Relaxed structures: YAgW2O8

One point defect at a time was put into YAgW2O8: O vacancy (site 3 of 5); O vacancy (site 4 of 5); Ag-on-W antisite (4-fold site). The perfect cell has 24 atoms. Its lattice was held, and the atoms relaxed.

YAgW2O8 (C2/m), relaxed in r2SCAN:
{"group": "C2/m", "cell": {"a": 9.884, "b": 10.732, "c": 7.217, "beta": 127.23}, "sites": [["Ag", "4i", 0.1841, 0, 0.5165], ["O", "4i", 0.0218, 0.5, 0.338], ["O", "4i", 0.0596, 0, 0.8672], ["O", "8j", 0.0485, 0.2337, 0.3524], ["O", "8j", 0.1713, 0.3705, 0.0891], ["O", "8j", 0.2254, 0.3754, 0.7538], ["W", "4h", 0, 0.3334, 0.5], ["W", "4i", 0.2068, 0.5, 0.9699], ["Y", "4g", 0, 0.1941, 0]]}

YAgW2O8 (C2/m), relaxed in PBEsol:
{"group": "C2/m", "cell": {"a": 9.862, "b": 10.721, "c": 7.161, "beta": 127.48}, "sites": [["Ag", "4i", 0.1846, 0, 0.5212], ["O", "4i", 0.0226, 0.5, 0.338], ["O", "4i", 0.0548, 0, 0.8595], ["O", "8j", 0.049, 0.2346, 0.3516], ["O", "8j", 0.1713, 0.3696, 0.0917], ["O", "8j", 0.2271, 0.3763, 0.758], ["W", "4h", 0, 0.3349, 0.5], ["W", "4i", 0.2097, 0.5, 0.9749], ["Y", "4g", 0, 0.1939, 0]]}

A neutral O vacancy (site 3 of 5) in YAgW2O8 (C2/m), 24-atom cell, relaxed in r2SCAN:
23
Lattice="-4.3628 0 5.749 4.9421 -5.3662 -0.0034 4.9421 5.3662 -0.0034" pbc="T T T"
W 2.836 -0.081 0.163
O 6.255 1.351 0.432
O 6.272 -1.436 0.599
O 8.754 0.046 0.832
O 1.727 -1.54 1.357
O 1.659 1.243 1.416
O 3.676 -0.037 1.947
O 3.932 2.791 1.96
Ag 4.249 -3.727 2.801
Ag 5.902 -0.275 2.786
W 2.852 1.73 2.839
W 2.453 -1.705 3.002
O 1.555 -3.022 3.712
O 1.662 2.78 3.665
O 1.858 -0.045 3.831
O 3.915 1.288 4.323
O 3.82 -1.379 4.424
O -3.145 -0.107 5.003
O -0.693 1.308 5.185
O -0.65 -1.477 5.291
W 2.826 -0.066 5.647
Y 0.626 -3.372 5.728
Y 0.603 3.217 5.691

A neutral O vacancy (site 3 of 5) in YAgW2O8 (C2/m), 24-atom cell, relaxed in PBEsol:
23
Lattice="-4.3532 0 5.6862 4.9309 -5.3606 -0.0037 4.9309 5.3606 -0.0037" pbc="T T T"
W 2.817 -0.079 0.135
O 6.234 1.368 0.443
O 6.251 -1.441 0.605
O 8.748 0.059 0.87
O 1.724 -1.526 1.325
O 1.659 1.23 1.38
O 3.674 -0.044 1.93
O 3.938 2.782 1.93
Ag 5.859 -0.388 2.739
Ag 4.229 -3.673 2.765
W 2.857 1.71 2.804
W 2.454 -1.68 2.975
O 1.662 2.765 3.629
O 1.541 -2.998 3.67
O 1.848 -0.038 3.798
O 3.907 1.279 4.302
O 3.816 -1.362 4.391
O -3.152 -0.107 4.902
O -0.684 1.315 5.106
O -0.641 -1.48 5.224
W 2.829 -0.053 5.62
Y 0.604 3.212 5.623
Y 0.623 -3.363 5.669

A neutral O vacancy (site 4 of 5) in YAgW2O8 (C2/m), 24-atom cell, spin-polarized, relaxed in r2SCAN:
23
Lattice="-4.3628 0 5.749 4.9421 -5.3662 -0.0034 4.9421 5.3662 -0.0034" pbc="T T T"
Y 4.885 3.325 0.039
W 2.812 -0.038 0.156
O 8.836 0.043 0.742
O 6.104 1.259 0.713
O 1.655 1.428 1.331
O 1.65 -1.338 1.389
O 3.659 0.022 1.936
O 3.892 -2.793 2.033
O 3.85 2.885 2.058
Ag 6.072 -0.09 2.671
W 2.708 1.778 2.839
W 2.731 -1.769 2.907
Ag -0.509 0.038 2.973
O 1.812 0.025 3.743
O 1.619 -2.857 3.75
O 1.61 2.827 3.759
O 3.923 1.3 4.27
O 3.814 -1.35 4.387
O -3.129 -0.061 4.935
O -0.712 1.372 5.22
O -0.592 -1.405 5.282
W 2.798 0.195 5.522
Y 0.535 -3.396 5.73

A neutral O vacancy (site 4 of 5) in YAgW2O8 (C2/m), 24-atom cell, spin-polarized, relaxed in PBEsol:
23
Lattice="-4.3532 0 5.6862 4.9309 -5.3606 -0.0037 4.9309 5.3606 -0.0037" pbc="T T T"
Y 4.874 3.323 0.032
W 2.792 -0.036 0.136
O 6.097 1.3 0.698
O 8.831 0.051 0.763
O 1.653 1.408 1.295
O 1.633 -1.327 1.365
O 3.651 0.014 1.925
O 3.888 -2.784 2.019
O 3.841 2.873 2.02
Ag 6.174 -0.197 2.57
W 2.704 1.76 2.811
W 2.716 -1.753 2.878
Ag -0.577 0.053 2.97
O 1.6 -2.839 3.725
O 1.794 0.028 3.721
O 1.591 2.836 3.706
O 3.935 1.298 4.235
O 3.773 -1.343 4.393
O -3.143 -0.063 4.847
O -0.697 1.373 5.144
O -0.597 -1.418 5.225
W 2.813 0.221 5.474
Y 0.537 -3.378 5.677

A neutral Ag-on-W antisite (4-fold site) in YAgW2O8 (C2/m), 24-atom cell, spin-polarized, relaxed in r2SCAN:
24
Lattice="-4.3628 0 5.749 4.9421 -5.3662 -0.0034 4.9421 5.3662 -0.0034" pbc="T T T"
Y 4.942 -3.224 -0.003
Y 4.942 3.176 -0.003
W 2.705 -0.109 0.119
O 6.253 1.309 0.52
O 6.226 -1.407 0.606
O 8.745 -0.061 0.835
O 1.654 -1.382 1.263
O 1.641 1.29 1.403
O 3.724 -0.031 1.912
O 3.866 -3.011 2.015
O 3.9 2.779 2.018
Ag 5.971 0.577 2.742
Ag 2.761 -1.605 2.871
W 2.761 1.743 2.871
Ag -0.45 0.577 3
O 1.656 -3.011 3.727
O 1.622 2.779 3.724
O 1.798 -0.031 3.83
O 3.88 1.29 4.339
O 3.867 -1.382 4.479
O -3.224 -0.061 4.908
O -0.705 -1.407 5.136
O -0.732 1.309 5.222
W 2.816 -0.109 5.623

A neutral Ag-on-W antisite (4-fold site) in YAgW2O8 (C2/m), 24-atom cell, spin-polarized, relaxed in PBEsol:
24
Lattice="-4.3532 0 5.6862 4.9309 -5.3606 -0.0037 4.9309 5.3606 -0.0037" pbc="T T T"
Y 4.931 -3.211 -0.004
Y 4.931 3.178 -0.004
W 2.689 -0.109 0.087
O 6.223 1.315 0.533
O 6.198 -1.409 0.616
O 8.742 -0.076 0.87
O 1.655 -1.377 1.232
O 1.641 1.282 1.358
O 3.721 -0.032 1.89
O 3.854 -3.008 1.984
O 3.902 2.759 1.991
Ag 5.958 0.61 2.696
Ag 2.754 -1.597 2.839
W 2.754 1.72 2.839
Ag -0.449 0.61 2.982
O 1.655 -3.008 3.695
O 1.607 2.759 3.688
O 1.788 -0.032 3.789
O 3.867 1.282 4.321
O 3.853 -1.377 4.447
O -3.233 -0.076 4.809
O -0.69 -1.409 5.063
O -0.714 1.315 5.146
W 2.82 -0.109 5.591
